Relaxed structures from a DFT study of interstitial H near the interface of amorphous HfO2 on amorphous InGaZnO4

They can include metastable forms and reference structures, such as a clean host or a free molecule. Learned potentials proposed many of the starting structures, and made any amorphous part.

A periodic cell (Ga20HHf40In20O160Zn20, charge -1), relaxed in r2SCAN:
261
Lattice="11 0 0 0 11 0 0 0 26.3517" pbc="T T T"
O 7.92 1.141 0.064
O 6.073 8.455 0.107
In 1.734 9.37 0.251
O 4.377 5.769 0.442
O 5.247 0.121 0.456
Ga 0.841 4.397 0.691
O 3.452 8.326 0.679
O 10.359 5.636 0.846
In 9.623 2.137 0.947
Zn 5.281 2.056 0.984
O 0.193 8.007 1.145
O 7.664 9.834 1.531
O 7.207 5.463 1.631
Zn 6.985 7.523 1.577
In 4.898 9.609 1.825
In 1.913 1.098 1.899
O 0.726 2.869 1.946
In 9.714 9.571 1.918
O 0.768 10.338 1.877
O 1.833 5.433 1.954
Zn 7.313 0.639 2.108
O 3.682 2.217 2.158
Ga 9.012 5.537 2.207
In 3.653 6.649 2.231
O 8.768 7.468 2.34
O 6.614 2.428 2.42
Ga 0.667 6.833 2.507
O 9.217 3.691 2.628
O 9.281 0.881 2.712
Zn 2.954 3.851 2.794
Zn 6.214 4.243 2.779
O 5.383 7.775 2.788
O 3.268 10.56 2.761
O 2.007 7.898 3.132
O 4.556 4.858 3.416
O 5.885 10.881 3.422
O 10.47 5.95 3.633
Ga 1.751 9.713 3.564
Zn 4.315 1.058 3.704
In 0.08 3.843 3.793
Zn 8.211 2.45 3.922
O 10.287 9.274 3.974
O 1.254 0.655 4.106
O 1.991 3.988 4.482
O 7.635 5.893 4.55
In 9.091 7.567 4.55
In 10.246 0.326 4.68
O 3.669 6.731 4.841
In 5.772 7.103 4.761
Ga 6.854 10.328 4.859
O 7.25 8.583 4.985
O 10.107 2.611 5.149
O 6.861 3.074 5.208
O 8.226 0.536 5.313
O 2.379 9.568 5.328
O 3.828 1.856 5.405
In 3.654 4.687 5.498
Ga 7.225 4.705 5.907
Ga 2.982 7.974 5.972
In 2.111 0.648 6.105
Zn 5.518 2.01 6.218
O 5.584 5.476 6.312
O 5.985 10.981 6.365
O 9.745 7.505 6.544
O 0.085 10.715 6.575
O 4.744 8.272 6.719
Ga 10.585 3 6.909
Zn 0.273 8.752 6.879
O 1.685 7.364 7.069
Ga 7.858 0.8 7.172
O 10.893 4.768 7.279
O 1.111 2.085 7.414
Ga 4.893 9.955 7.449
O 3.102 4.553 7.494
O 8.224 4.764 7.451
Ga 9.558 6.062 7.628
O 3.236 10.711 7.697
O 9.242 2.045 7.819
Zn 5.577 6.802 7.776
O 6.536 1.989 7.94
Zn 1.529 5.627 7.858
O 8.612 10.406 8.089
In 10.517 0.281 8.643
O 7.269 7.047 8.701
O 0.672 9.292 8.799
In 7.841 3.344 9.018
O 5.844 10.075 8.997
Zn 1.982 2.291 9.091
Ga 3.853 4.52 9.209
O 10.3 6.559 9.309
In 7.681 8.985 9.259
Ga 2.471 10.124 9.304
O 4.618 6.195 9.355
Zn 5.537 1.169 9.504
O 3.91 2.718 9.511
O 1.391 0.501 9.789
O 3.543 8.706 9.877
O 2.256 5.413 10.025
Ga 10.974 8.202 10.073
O 6.372 4.216 10.291
O 4.018 0.237 10.413
O 9.267 3.849 10.449
O 9.812 0.945 10.531
In 6.374 6.379 10.629
Ga 3.075 7.055 10.6
O 9.343 8.856 10.599
Ga 9.652 5.618 10.767
Ga 4.921 9.62 10.845
O 1.421 2.722 10.957
In 7.852 0.706 11.15
O 6.497 8.563 11.058
O 1.386 7.839 11.196
Zn 0.481 0.677 11.562
In 3.386 1.923 11.574
Ga 1.658 4.4 11.661
O 8.232 6.325 11.675
O 4.473 6.828 11.93
Zn 6.407 3.25 11.983
O 10.995 5.211 11.952
O 3.487 4.078 12.055
H 5.38 0.783 12.412
In 9.725 3.191 12.431
In 8.613 8.457 12.531
O 5.241 1.731 12.574
O 0.217 9.972 12.554
O 4.583 9.782 12.701
O 7.871 2.226 12.82
Ga 4.348 5.344 12.992
Ga 0.998 8.365 13.023
O 8.05 10.569 12.959
O 2.48 0.959 13.205
O 10.721 1.615 13.258
O 6.099 4.684 13.288
O 10.384 7.479 13.428
Zn 5.611 8.385 13.423
O 2.009 6.708 13.511
O 1.241 3.924 13.613
Zn 7.79 5.829 13.747
Zn 10.019 10.79 13.76
O 7.267 7.67 13.85
O 9.384 4.595 14.009
Hf 0.23 5.705 14.148
Zn 3.314 10.365 14.062
Hf 1.409 2.102 14.456
Hf 7.36 1.035 14.587
O 1.893 8.93 14.693
O 4.174 5.533 14.828
O 5.679 2.35 15.221
O 4.715 8.262 15.227
Hf 2.982 7.184 15.295
Hf 5.673 4.32 15.446
O 8.902 10.931 15.358
O 0.658 0.368 15.536
O 8.416 2.407 15.667
O 7.351 5.283 15.74
O 6.066 10.883 15.705
O 2.865 2.605 15.845
O 0.079 2.843 15.931
O 1.635 5.682 15.868
O 10.184 6.04 15.924
O 3.355 10.758 15.997
Hf 9.188 4.288 16.212
Hf 9.977 1.182 16.516
Hf 4.507 1.295 16.547
Hf 5.816 9.08 16.722
Hf 1.316 9.809 16.683
O 7.503 8.121 16.916
O 2.396 7.926 17.135
O 10.801 8.316 17.105
O 5.389 4.397 17.394
Hf 0.578 6.463 17.442
Hf 1.757 3.405 17.459
O 10.886 4.387 17.66
O 10.47 10.655 17.805
O 5.07 7.461 17.87
O 8.307 4.649 17.99
O 5.857 1.534 18.056
Hf 6.743 6.154 18.132
Hf 9.039 8.815 18.115
O 9.342 2.039 18.258
O 3.477 2.344 18.264
O 2.262 10.354 18.323
O 5.1 9.988 18.48
O 2.112 5.192 18.558
O 7.965 10.466 18.555
O 1.037 2.064 18.69
Hf 3.542 8.569 18.994
Hf 5.221 3.282 19.158
O 8.131 7.238 19.177
Hf 9.83 3.829 19.301
O 10.596 6.184 19.32
Hf 9.674 0.486 19.609
Hf 6.316 0.311 19.73
Hf 2.559 0.913 19.681
O 5.855 5.377 19.723
O 1.67 7.836 19.684
O 9.981 8.979 19.963
O 6.851 2.578 20.17
O 4.564 1.335 20.379
Hf 1.391 5.817 20.366
O 0.514 0.22 20.601
O 8.654 4.844 20.55
O 4.273 7.666 20.637
O 3 9.989 20.6
O 9.71 2.252 20.725
O 0.424 4.098 20.747
O 4.168 3.893 20.793
O 8.117 0.232 20.911
Hf 9.264 6.762 20.896
Hf 0.794 9.178 21.028
O 2.273 2.049 21.399
O 5.989 9.981 21.429
Hf 4.686 5.793 21.579
Hf 7.538 3.618 21.734
O 0.166 7.083 21.749
Hf 0.377 2.292 21.867
O 7.906 7.892 21.852
O 2.562 6 21.977
Hf 4.188 9.284 22.24
Hf 4.133 2.396 22.321
O 6.515 5.272 22.295
Hf 7.905 9.842 22.38
O 2.084 8.752 22.597
O 10.077 9.599 22.569
O 4.044 0.283 22.841
O 6.178 2.491 22.886
O 8.954 5.707 22.868
O 5.086 7.454 23.075
O 8.775 2.918 23.188
O 4.152 4.344 23.213
Hf 1.538 7.022 23.441
O 0.609 0.866 23.451
O 0.441 3.45 23.518
Hf 7.25 6.799 23.561
O 8.536 0.185 24.008
O 7.245 8.847 24.104
O 3.272 2.174 24.303
Hf 9.714 4.464 24.301
Hf 10.412 10.456 24.372
Hf 7.37 2.037 24.541
O 3.973 9.325 24.508
O 6.143 0.379 24.563
O 0.1 6.074 24.588
O 2.953 6.4 24.701
Hf 4.147 0.296 24.867
O 5.877 5.915 24.874
O 0.631 8.678 24.893
Hf 1.213 2.105 24.998
Hf 3.995 4.404 25.179
O 8.47 6.48 25.261
Hf 4.575 7.48 25.323
O 8.202 3.715 25.479
O 5.561 3.14 25.75
Hf 7.285 10.089 25.793
O 10.837 0.822 25.934
O 10.713 3.362 25.908
Hf 10.158 7.327 25.859
O 9.312 9.309 25.895
O 2.241 3.751 26.001
O 2.408 0.432 26.113
Zn 6.836 4.875 26.194

A periodic cell (Ga20HHf40In20O160Zn20, charge -1), relaxed in r2SCAN:
261
Lattice="11 0 0 0 11 0 0 0 26.3517" pbc="T T T"
O 7.875 1.051 0.052
O 6.054 8.401 0.103
In 1.735 9.316 0.231
O 4.371 5.713 0.448
O 5.188 0.091 0.458
Ga 0.87 4.349 0.725
O 3.442 8.268 0.68
In 9.528 2.175 0.893
O 10.376 5.6 0.889
Zn 5.248 2.03 0.998
O 0.227 7.968 1.116
O 7.619 9.79 1.534
Zn 6.987 7.499 1.587
O 7.184 5.428 1.687
In 4.856 9.573 1.816
In 9.701 9.59 1.847
O 0.756 10.304 1.835
In 1.884 1.056 1.903
O 0.763 2.861 1.993
O 1.846 5.382 1.987
Zn 7.28 0.611 2.069
O 3.666 2.163 2.183
Ga 8.993 5.522 2.243
In 3.647 6.607 2.232
O 6.648 2.436 2.336
O 8.805 7.474 2.269
Ga 0.659 6.784 2.473
O 9.283 0.845 2.613
O 9.232 3.67 2.648
O 5.376 7.761 2.776
O 3.212 10.456 2.81
Zn 2.959 3.778 2.897
Zn 6.202 4.215 2.92
O 1.987 7.84 3.138
O 5.846 10.876 3.386
O 4.509 4.888 3.459
O 10.461 5.946 3.635
Ga 1.628 9.634 3.569
Zn 4.23 0.945 3.705
In 0.116 3.868 3.804
Zn 8.16 2.465 3.861
O 10.35 9.313 3.904
O 1.245 0.64 4.075
O 7.664 6.025 4.456
In 9.142 7.63 4.501
In 10.21 0.4 4.576
O 2.012 4.026 4.579
In 5.809 7.237 4.756
Ga 6.85 10.413 4.827
O 3.7 6.853 4.916
O 6.749 3.313 4.984
O 7.32 8.69 4.961
O 8.172 0.722 5.181
O 10.202 2.635 5.176
O 3.748 1.759 5.372
O 2.124 9.473 5.417
In 3.659 4.846 5.553
Ga 7.275 4.855 5.824
In 2.046 0.643 6.083
Zn 5.428 2.194 6.061
Ga 3.039 8.041 6.108
O 5.984 0.122 6.307
O 5.664 5.653 6.303
O 9.949 7.53 6.433
O 0.001 10.736 6.447
O 4.799 8.493 6.699
Zn 0.424 8.79 6.759
Ga 10.62 3.069 6.94
Ga 7.746 0.992 7.064
O 0.132 4.791 7.28
O 8.376 4.919 7.273
O 1.86 7.434 7.353
Ga 9.813 6.092 7.541
Ga 4.927 10.159 7.478
O 1.01 1.94 7.581
O 3.306 4.528 7.573
O 9.188 2.141 7.713
O 6.471 2.274 7.685
Zn 5.602 6.991 7.74
O 3.195 10.763 7.701
O 8.47 10.543 7.943
Zn 1.74 5.627 8.084
In 10.401 0.367 8.366
O 7.229 7.317 8.702
O 0.675 9.537 8.78
In 7.786 3.541 8.867
O 5.801 10.44 9.045
Zn 1.998 2.304 9.159
O 10.42 6.722 9.224
Ga 2.421 10.044 9.245
Ga 4.192 4.561 9.274
O 4.527 6.481 9.257
In 7.637 9.248 9.298
Zn 5.528 1.428 9.432
O 3.928 2.693 9.547
O 9.375 4.115 9.981
O 6.072 4.515 10.018
Ga 10.989 8.346 10.024
O 3.672 8.932 9.998
O 2.418 5.41 10.095
O 2.147 0.492 10.29
O 10.129 0.699 10.33
O 7.177 2.074 10.29
Ga 3.186 7.155 10.535
Ga 9.692 5.742 10.648
In 6.372 6.616 10.557
O 9.34 8.908 10.572
O 1.351 2.792 10.949
O 1.449 7.903 11.076
O 6.536 8.789 11.105
Ga 4.952 9.821 11.095
O 4.978 0.66 11.249
Zn 0.624 0.553 11.551
In 8.507 1.074 11.55
In 3.327 1.871 11.569
Ga 1.708 4.453 11.642
O 8.231 6.363 11.589
Zn 6.609 3.353 11.71
O 10.994 5.249 11.893
O 4.573 6.766 11.894
O 3.515 3.956 12.123
H 5.918 1.091 12.34
In 9.874 3.296 12.329
In 8.628 8.476 12.512
O 0.343 9.928 12.603
O 4.312 9.461 12.815
O 6.59 1.606 12.915
Ga 4.469 5.251 12.915
Ga 1.079 8.3 12.969
O 8.28 10.583 13.012
O 10.856 1.504 13.217
O 6.2 4.539 13.186
O 2.737 1.073 13.393
O 10.408 7.483 13.393
O 2.036 6.674 13.451
Zn 5.548 8.237 13.505
O 1.19 3.931 13.588
Zn 7.803 5.79 13.694
O 7.269 7.633 13.8
Zn 10.21 10.707 13.931
O 9.409 4.61 14.019
Hf 0.207 5.723 14.14
Zn 3.273 10.328 14.153
Hf 1.389 2.121 14.449
Hf 7.277 0.857 14.732
O 4.239 5.484 14.746
O 1.87 8.835 14.755
O 5.586 2.251 15.293
Hf 2.983 7.119 15.286
O 4.735 8.155 15.336
Hf 5.667 4.228 15.446
O 8.905 10.8 15.459
O 0.646 0.303 15.554
O 8.39 2.331 15.605
O 7.346 5.189 15.679
O 1.631 5.659 15.844
O 6.011 10.771 15.797
O 2.813 2.568 15.923
O 0.039 2.787 15.931
O 10.184 6.008 15.943
O 3.306 10.679 16.078
Hf 9.189 4.24 16.176
Hf 9.957 1.116 16.543
Hf 4.415 1.244 16.621
Hf 1.315 9.739 16.715
Hf 5.806 8.977 16.829
O 7.494 8.011 16.948
O 10.797 8.263 17.143
O 2.402 7.848 17.164
O 5.387 4.335 17.39
Hf 1.718 3.335 17.511
Hf 0.582 6.412 17.455
O 10.868 4.334 17.663
O 10.453 10.604 17.848
O 8.294 4.599 17.962
O 5.064 7.387 17.961
O 5.814 1.468 18.088
Hf 9.029 8.754 18.139
Hf 6.741 6.082 18.168
O 9.295 1.984 18.268
O 3.437 2.283 18.325
O 2.231 10.281 18.375
O 2.095 5.136 18.574
O 5.066 9.917 18.557
O 7.926 10.389 18.572
O 0.987 1.983 18.719
Hf 3.508 8.5 19.039
Hf 5.201 3.226 19.18
O 8.113 7.179 19.208
Hf 9.795 3.78 19.297
O 10.575 6.125 19.328
Hf 9.646 0.436 19.629
Hf 2.523 0.839 19.729
O 5.839 5.296 19.745
O 1.641 7.772 19.713
Hf 6.283 0.247 19.766
O 9.959 8.914 19.985
O 6.824 2.515 20.188
O 4.535 1.269 20.414
Hf 1.367 5.758 20.385
O 8.614 4.788 20.543
O 0.478 0.17 20.634
O 2.962 9.925 20.643
O 0.393 4.038 20.744
O 4.242 7.602 20.685
O 9.658 2.212 20.752
O 4.138 3.834 20.806
O 8.093 0.167 20.927
Hf 9.248 6.697 20.913
Hf 0.761 9.121 21.062
O 2.241 2.004 21.42
O 5.967 9.918 21.468
Hf 4.663 5.723 21.605
Hf 7.527 3.554 21.75
O 0.145 7.019 21.769
Hf 0.344 2.246 21.879
O 7.889 7.823 21.869
O 2.535 5.928 21.998
Hf 4.11 2.335 22.334
O 6.499 5.205 22.31
Hf 4.162 9.219 22.274
Hf 7.886 9.775 22.396
O 2.062 8.683 22.622
O 10.066 9.543 22.577
O 4.007 0.221 22.853
O 6.149 2.426 22.887
O 8.943 5.634 22.873
O 5.078 7.387 23.111
O 4.141 4.292 23.224
O 8.713 2.89 23.258
O 0.591 0.817 23.456
O 0.394 3.401 23.529
Hf 1.517 6.955 23.461
Hf 7.242 6.723 23.576
O 8.509 0.118 24.009
O 7.257 8.763 24.124
O 3.256 2.123 24.308
Hf 9.682 4.423 24.355
Hf 10.39 10.417 24.379
O 3.945 9.265 24.526
O 6.114 0.302 24.557
Hf 7.308 1.986 24.574
O 0.082 6.021 24.614
O 2.94 6.335 24.713
Hf 4.115 0.243 24.875
O 5.884 5.835 24.899
O 0.598 8.629 24.891
Hf 1.191 2.064 25.005
Hf 3.994 4.347 25.19
O 8.476 6.351 25.274
Hf 4.57 7.411 25.332
O 8.232 3.6 25.614
O 5.565 3.065 25.729
Hf 7.259 10.027 25.792
O 10.783 0.81 25.922
O 10.739 3.346 25.932
Hf 10.143 7.275 25.885
O 9.294 9.26 25.915
O 2.25 3.69 26.013
O 2.372 0.39 26.109
Zn 6.842 4.817 26.251

A periodic cell (Ga20HHf40In20O160Zn20, charge -1), relaxed in r2SCAN:
261
Lattice="11 0 0 0 11 0 0 0 26.3517" pbc="T T T"
O 7.873 1.065 0.047
O 6.077 8.402 0.107
In 1.757 9.32 0.233
O 5.204 0.089 0.436
O 4.405 5.734 0.44
Ga 0.881 4.393 0.702
O 3.464 8.274 0.691
In 9.52 2.207 0.891
O 10.357 5.605 0.851
Zn 5.278 2.035 1.005
O 0.251 7.963 1.123
O 7.623 9.803 1.536
Zn 7.001 7.555 1.643
O 7.217 5.471 1.711
In 4.862 9.593 1.828
O 0.757 10.319 1.812
In 1.882 1.079 1.88
O 1.865 5.444 1.942
In 9.708 9.607 1.86
O 0.801 2.912 1.979
Zn 7.315 0.628 2.089
O 3.673 2.173 2.143
Ga 9.034 5.545 2.23
O 6.682 2.448 2.346
In 3.7 6.611 2.268
O 8.823 7.499 2.303
Ga 0.7 6.821 2.512
O 9.312 0.838 2.595
O 9.242 3.684 2.654
Zn 2.912 3.791 2.815
O 5.401 7.799 2.83
O 3.206 10.495 2.781
Zn 6.259 4.234 2.917
O 2.012 7.881 3.186
O 4.524 4.82 3.368
O 5.842 10.911 3.366
Ga 1.613 9.69 3.543
O 10.476 5.961 3.632
Zn 4.222 0.985 3.691
In 0.114 3.864 3.81
Zn 8.161 2.522 3.914
O 10.377 9.321 3.921
O 1.227 0.686 4.059
O 2.013 4.066 4.538
In 9.143 7.641 4.524
In 10.205 0.406 4.588
O 7.651 6.054 4.598
O 3.74 6.748 4.841
Ga 6.848 10.448 4.805
In 5.832 7.274 4.857
O 6.752 3.361 5.048
O 7.346 8.739 4.975
O 8.167 0.76 5.186
O 10.179 2.64 5.188
O 3.741 1.805 5.36
In 3.8 4.675 5.439
O 2.158 9.549 5.363
Ga 2.988 8.018 5.883
Ga 7.248 4.883 5.97
In 2.046 0.662 6.08
Zn 5.435 2.184 6.084
O 5.956 0.122 6.281
O 5.605 5.637 6.423
O 9.891 7.549 6.496
O 10.992 10.757 6.486
O 4.717 8.44 6.649
Zn 0.379 8.829 6.738
Ga 10.623 3.035 6.943
Ga 7.765 1.001 7.07
O 1.778 7.409 7.106
O 0.156 4.758 7.297
O 8.383 4.923 7.428
Ga 4.887 10.121 7.405
O 3.294 4.243 7.48
Ga 9.859 6.073 7.541
O 0.989 1.915 7.629
Zn 1.918 5.594 7.596
O 6.478 2.243 7.722
O 3.172 10.745 7.721
O 9.191 2.175 7.79
Zn 5.197 6.939 7.896
O 8.492 10.566 7.974
In 10.409 0.368 8.467
O 6.892 7.325 8.725
O 0.661 9.457 8.799
In 7.782 3.507 8.957
O 5.771 10.376 8.972
Zn 2.083 2.276 9.117
Ga 4.295 4.408 9.113
O 3.785 6.256 9.123
In 7.59 9.194 9.217
Ga 2.436 9.937 9.237
O 10.367 6.585 9.303
Zn 5.518 1.322 9.39
O 3.963 2.619 9.596
O 6.034 4.644 9.835
Ga 10.974 8.252 10.03
O 3.691 8.842 10.046
O 2.058 0.385 10.273
O 9.942 0.903 10.432
O 7.035 2.127 10.368
O 9.134 3.931 10.53
O 9.344 8.924 10.543
In 6.491 6.601 10.649
Ga 3.197 7.086 10.743
Ga 9.711 5.647 10.76
O 1.512 2.716 10.976
O 1.424 7.796 11.118
O 6.637 8.851 11.142
Ga 4.975 9.736 11.142
O 5.125 0.551 11.28
In 8.061 0.578 11.303
O 3.067 5.188 11.394
Zn 0.509 0.582 11.523
In 3.356 1.574 11.528
O 8.312 6.419 11.65
Zn 6.409 3.199 11.88
Ga 1.574 4.278 11.854
O 4.803 6.864 11.906
O 10.986 5.185 11.995
In 9.581 3.168 12.474
In 8.662 8.479 12.527
O 4.377 3.15 12.605
O 0.269 9.945 12.594
Ga 4.423 5.198 12.746
O 4.258 9.379 12.83
O 7.759 2.113 12.943
Ga 1.051 8.339 13.015
O 6.271 4.714 13.135
O 8.207 10.537 13.095
O 10.763 1.628 13.192
O 2.636 0.938 13.378
O 10.413 7.476 13.44
H 4.589 2.723 13.462
O 1.988 6.742 13.538
Zn 5.567 8.186 13.505
O 1.379 3.931 13.678
Zn 7.823 5.86 13.746
O 7.32 7.695 13.866
Zn 10.196 10.764 13.927
O 9.401 4.575 14.037
Hf 0.227 5.723 14.179
Zn 3.321 10.273 14.212
Hf 1.42 2.064 14.48
O 4.203 5.491 14.605
Hf 7.437 0.951 14.686
O 1.867 8.881 14.797
O 5.615 2.325 15.04
Hf 2.992 7.122 15.297
O 4.731 8.179 15.336
Hf 5.674 4.32 15.364
O 8.977 10.893 15.477
O 0.667 0.325 15.55
O 8.431 2.373 15.748
O 7.349 5.265 15.725
O 6.068 10.866 15.736
O 2.862 2.595 15.857
O 0.092 2.821 15.927
O 1.656 5.637 15.887
O 10.2 6.028 15.945
O 3.387 10.732 16.11
Hf 9.187 4.278 16.231
Hf 4.508 1.311 16.534
Hf 10.023 1.182 16.619
Hf 1.301 9.738 16.735
Hf 5.814 9.065 16.789
O 7.5 8.095 16.942
O 2.397 7.858 17.168
O 10.799 8.277 17.152
O 5.344 4.306 17.297
Hf 1.76 3.38 17.471
Hf 0.601 6.431 17.485
O 10.876 4.349 17.674
O 5.081 7.428 17.921
O 10.474 10.619 17.863
O 5.843 1.501 18.034
O 8.296 4.623 17.993
Hf 6.755 6.135 18.133
Hf 9.034 8.788 18.149
O 9.325 2.007 18.333
O 3.463 2.316 18.275
O 2.244 10.273 18.369
O 5.101 9.938 18.549
O 1.022 1.978 18.622
O 2.108 5.16 18.58
O 7.953 10.434 18.586
Hf 3.535 8.516 19.028
Hf 5.215 3.252 19.143
O 8.123 7.198 19.192
Hf 9.822 3.81 19.335
O 10.585 6.134 19.34
Hf 9.652 0.448 19.67
Hf 2.55 0.861 19.683
O 5.839 5.307 19.676
O 1.653 7.785 19.702
Hf 6.298 0.275 19.763
O 9.968 8.937 19.992
O 6.834 2.524 20.159
O 4.548 1.29 20.372
Hf 1.387 5.781 20.401
O 0.503 0.193 20.619
O 8.631 4.807 20.567
O 2.987 9.943 20.627
O 0.432 4.043 20.73
O 4.258 7.609 20.667
O 9.675 2.234 20.796
O 4.165 3.852 20.789
O 8.094 0.204 20.947
Hf 9.259 6.724 20.929
Hf 0.786 9.143 21.057
O 2.265 2.018 21.377
O 5.978 9.941 21.451
Hf 4.677 5.737 21.598
Hf 7.528 3.547 21.741
O 0.165 7.039 21.766
Hf 0.378 2.254 21.888
O 7.892 7.853 21.856
O 2.554 5.95 22.005
Hf 4.12 2.351 22.321
O 6.52 5.221 22.276
Hf 4.179 9.238 22.266
Hf 7.896 9.802 22.409
O 2.079 8.706 22.612
O 10.078 9.569 22.571
O 4.022 0.236 22.837
O 6.149 2.431 22.864
O 8.969 5.688 22.878
O 5.096 7.4 23.095
O 4.159 4.308 23.214
O 8.683 2.941 23.291
O 0.613 0.832 23.451
O 0.394 3.42 23.521
Hf 1.533 6.983 23.475
Hf 7.252 6.745 23.563
O 8.524 0.131 24.012
O 7.264 8.777 24.122
O 3.261 2.137 24.285
Hf 9.682 4.453 24.375
Hf 10.398 10.44 24.386
O 6.127 0.317 24.538
O 3.962 9.278 24.52
Hf 7.283 2.026 24.601
O 0.097 6.043 24.615
O 2.96 6.356 24.71
Hf 4.125 0.259 24.867
O 5.899 5.839 24.879
O 0.615 8.643 24.89
Hf 1.203 2.085 25.004
Hf 4.022 4.367 25.186
O 8.483 6.359 25.272
Hf 4.592 7.428 25.343
O 5.578 3.054 25.706
O 8.244 3.623 25.659
Hf 7.26 10.046 25.796
O 10.787 0.837 25.912
O 10.754 3.364 25.922
Hf 10.156 7.298 25.888
O 9.305 9.273 25.917
O 2.266 3.72 25.994
O 2.376 0.403 26.087
Zn 6.889 4.901 26.26
